Relaxed surfaces of TbRhGe (Pnma)

Miller indices refer to the conventional cell with roughly a = 7.0 Å, b = 4.3 Å, c = 7.5 Å. A slab's termination, or an adsorbate's site, needn't be the most stable one. Unless it was free, the lattice is the bulk crystal's, which may come from another functional.

A (210) slab with CO added as an adsorbate (1 C, 16 Ge, 1 O, 16 Rh and 16 Tb atoms), relaxed in RPBE with the first 24 atoms held:
50
Lattice="7.6358 0 0 0 11.2188 0 0 0 25.4219" pbc="T T F"
Ge 4.629 0.877 6.46
Ge 6.825 6.487 6.46
Tb 6.032 3.593 6.754
Tb 5.422 9.203 6.754
Rh 6.961 0.513 7.422
Rh 4.492 6.122 7.422
Rh 3.331 2.658 7.751
Rh 0.487 8.267 7.751
Tb 1.675 5.311 7.911
Tb 2.143 10.92 7.911
Ge 0.796 2.396 8.204
Ge 3.022 8.006 8.204
Ge 4.581 4.349 9.194
Ge 6.873 9.958 9.194
Tb 5.22 1.321 9.433
Tb 6.233 6.93 9.433
Rh 7.096 3.775 9.925
Rh 4.358 9.385 9.925
Rh 0.529 0.719 10.229
Rh 3.289 6.328 10.229
Tb 2.313 3.028 10.769
Tb 1.505 8.637 10.769
Ge 2.982 0.027 11.013
Ge 0.836 5.636 11.013
Ge 6.807 2.176 11.911
Ge 4.653 7.791 11.907
Tb 5.32 4.791 12.165
Tb 6.159 10.393 12.164
Rh 4.347 1.473 12.687
Rh 7.135 7.088 12.719
Rh 0.549 4.056 12.999
Rh 3.303 9.673 12.993
Tb 1.411 0.858 13.5
Tb 2.399 6.482 13.478
Ge 3.034 3.449 13.733
Ge 0.802 9.058 13.751
Ge 6.858 5.431 14.72
Ge 4.622 11.043 14.729
Tb 6.007 2.477 14.995
Tb 5.432 8.114 14.965
Rh 4.339 5.104 15.116
Rh 7.179 10.751 15.195
Rh 3.159 1.711 15.507
Rh 0.5 7.435 15.784
Tb 1.592 4.254 16.193
Tb 2.255 9.78 16.207
Ge 3.079 6.877 16.408
Ge 0.865 1.302 16.472
C 7.534 7.438 17.557
O 7.224 7.421 18.687

A (210) slab with CO added as an adsorbate (1 C, 16 Ge, 1 O, 16 Rh and 16 Tb atoms), relaxed in RPBE with the first 24 atoms held:
50
Lattice="7.6358 0 0 0 11.2188 0 0 0 25.4219" pbc="T T F"
Ge 4.629 0.877 6.46
Ge 6.825 6.487 6.46
Tb 6.032 3.593 6.754
Tb 5.422 9.203 6.754
Rh 6.961 0.513 7.422
Rh 4.492 6.122 7.422
Rh 3.331 2.658 7.751
Rh 0.487 8.267 7.751
Tb 1.675 5.311 7.911
Tb 2.143 10.92 7.911
Ge 0.796 2.396 8.204
Ge 3.022 8.006 8.204
Ge 4.581 4.349 9.194
Ge 6.873 9.958 9.194
Tb 5.22 1.321 9.433
Tb 6.233 6.93 9.433
Rh 7.096 3.775 9.925
Rh 4.358 9.385 9.925
Rh 0.529 0.719 10.229
Rh 3.289 6.328 10.229
Tb 2.313 3.028 10.769
Tb 1.505 8.637 10.769
Ge 2.982 0.027 11.013
Ge 0.836 5.636 11.013
Ge 6.805 2.176 11.911
Ge 4.646 7.79 11.911
Tb 5.29 4.778 12.144
Tb 6.159 10.396 12.161
Rh 4.34 1.486 12.676
Rh 7.12 7.086 12.697
Rh 0.542 4.06 12.989
Rh 3.307 9.669 13.001
Tb 1.414 0.856 13.502
Tb 2.391 6.485 13.498
Ge 3.005 3.461 13.752
Ge 0.802 9.05 13.768
Ge 6.816 5.427 14.661
Ge 4.616 11.067 14.719
Tb 6.011 2.484 14.987
Tb 5.488 8.157 14.958
Rh 4.331 5.081 15.14
Rh 7.165 10.763 15.189
Rh 3.155 1.733 15.517
Rh 0.561 7.356 15.788
Tb 2.281 9.782 16.193
Tb 1.553 4.288 16.258
Ge 3.18 6.91 16.401
Ge 0.878 1.3 16.474
C 0.236 6.525 17.418
O 0.24 5.712 18.291

A (210) slab (16 Ge, 16 Rh and 16 Tb atoms), relaxed in RPBE with the first 24 atoms held:
48
Lattice="7.6358 0 0 0 11.2188 0 0 0 25.4219" pbc="T T F"
Ge 4.629 0.877 6.46
Ge 6.825 6.487 6.46
Tb 6.032 3.593 6.754
Tb 5.422 9.203 6.754
Rh 6.961 0.513 7.422
Rh 4.492 6.122 7.422
Rh 3.331 2.658 7.751
Rh 0.487 8.267 7.751
Tb 1.675 5.311 7.911
Tb 2.143 10.92 7.911
Ge 0.796 2.396 8.204
Ge 3.022 8.006 8.204
Ge 4.581 4.349 9.194
Ge 6.873 9.958 9.194
Tb 5.22 1.321 9.433
Tb 6.233 6.93 9.433
Rh 7.096 3.775 9.925
Rh 4.358 9.385 9.925
Rh 0.529 0.719 10.229
Rh 3.289 6.328 10.229
Tb 2.313 3.028 10.769
Tb 1.505 8.637 10.769
Ge 2.982 0.027 11.013
Ge 0.836 5.636 11.013
Ge 6.802 2.181 11.91
Ge 4.653 7.791 11.91
Tb 5.322 4.792 12.151
Tb 6.133 10.401 12.152
Rh 4.344 1.486 12.694
Rh 7.11 7.097 12.693
Rh 0.541 4.04 13.002
Rh 3.278 9.648 13.002
Tb 1.403 0.886 13.494
Tb 2.415 6.495 13.493
Ge 3.056 3.468 13.729
Ge 0.764 9.077 13.73
Ge 6.837 5.424 14.715
Ge 4.619 11.032 14.715
Tb 5.969 2.504 15.004
Tb 5.486 8.113 15.006
Rh 4.307 5.154 15.173
Rh 7.149 10.76 15.174
Rh 3.149 1.695 15.501
Rh 0.67 7.306 15.502
Tb 1.593 4.215 16.165
Tb 2.226 9.826 16.166
Ge 0.816 1.318 16.468
Ge 3.003 6.927 16.466
